Relaxed structures from a DFT study of Si on Rh's site paired with one Rh vacancy in RhSi (Pnma)

They can include metastable forms and reference structures, such as a clean host or a free molecule. Learned potentials proposed many of the starting structures, and made any amorphous part.

A periodic cell (Rh46Si49), relaxed in r2SCAN:
95
Lattice="0 -9.2694 6.3786 0 9.2694 6.3786 -11.0889 0 -6.3786" pbc="T T T"
Rh -11.081 0.756 -5.068
Si -10.065 -2.271 -2.833
Si -10.068 0.779 -2.82
Si -10.048 3.846 -2.838
Rh -8.343 -3.9 -1.892
Rh -8.3 -0.771 -1.885
Rh -8.326 2.324 -1.9
Rh -5.544 -0.836 -1.303
Rh -11.075 -0.719 -1.263
Rh -5.553 2.302 -1.289
Rh -11.077 5.354 -1.241
Si -7.326 -2.352 -0.365
Si -1.713 0.738 -0.352
Si -7.313 0.786 -0.364
Si -7.308 3.866 -0.367
Si -7.295 -5.438 -0.332
Si -3.776 2.358 0.327
Si -9.34 -6.963 0.388
Si -9.331 -3.873 0.364
Si -9.312 -0.771 0.377
Si -3.849 -0.5 0.421
Si -9.34 2.32 0.377
Si -9.359 5.424 0.402
Rh -5.527 -5.462 1.339
Rh -11.078 -5.398 1.281
Rh -11.055 -2.307 1.292
Rh -5.417 -2.3 1.3
Rh -11.072 0.742 1.333
Rh -5.557 0.82 1.295
Rh -11.082 3.876 1.326
Rh -5.54 3.863 1.265
Si -3.186 -3.263 1.79
Rh -2.756 3.874 1.822
Rh -8.31 -8.517 1.915
Rh -8.306 -5.406 1.898
Rh -8.261 -2.328 1.906
Rh -8.311 0.78 1.91
Rh -2.742 0.836 1.922
Rh -8.319 3.866 1.907
Rh -8.33 6.953 1.905
Si -6.561 -6.958 2.828
Si -6.536 -3.888 2.817
Si -0.866 -3.704 2.782
Si -1.008 -0.845 2.801
Si -6.582 -0.741 2.828
Si -0.996 2.346 2.832
Si -6.593 2.351 2.841
Si -6.597 5.391 2.782
Si -6.568 8.489 2.801
Si -4.575 6.898 3.434
Si -4.51 3.798 3.494
Si -4.528 -8.517 3.566
Si -4.508 -5.44 3.582
Si -10.057 -2.346 3.567
Si -4.559 -2.229 3.63
Si -10.07 0.741 3.59
Si -4.512 0.796 3.552
Si -10.079 3.848 3.571
Rh -2.757 -3.706 4.314
Rh -2.766 -0.723 4.444
Rh -2.759 5.268 4.366
Rh -2.768 -7.03 4.489
Rh -8.309 -3.872 4.475
Rh -8.343 -0.772 4.484
Rh -8.336 2.306 4.499
Rh -2.772 2.318 4.489
Rh -2.808 8.359 4.612
Rh -5.601 5.297 4.994
Rh -0.006 -6.973 5.102
Rh -5.524 -3.861 5.066
Rh -0.012 -3.848 5.093
Rh -5.568 -0.689 5.102
Rh -5.558 2.31 5.097
Rh -0.01 2.331 5.11
Si -1.744 -5.383 5.927
Si -3.921 6.543 5.888
Si -7.323 -2.319 6.007
Si -1.722 -2.275 5.985
Si -7.327 0.769 6.041
Si -1.729 0.794 6.045
Si -1.792 3.877 6.072
Si -1.543 6.798 6.143
Si -3.778 -3.844 6.697
Si -3.796 -0.754 6.731
Si -9.381 -0.811 6.796
Si -3.802 2.344 6.758
Rh -5.532 -2.329 7.613
Rh -5.533 0.766 7.68
Rh -2.751 -2.293 8.254
Rh -2.752 0.728 8.297
Rh -2.727 3.762 8.33
Si -0.992 -3.858 9.171
Si -1.027 -0.806 9.249
Si -0.988 2.283 9.232
Rh -0.027 -0.857 11.549
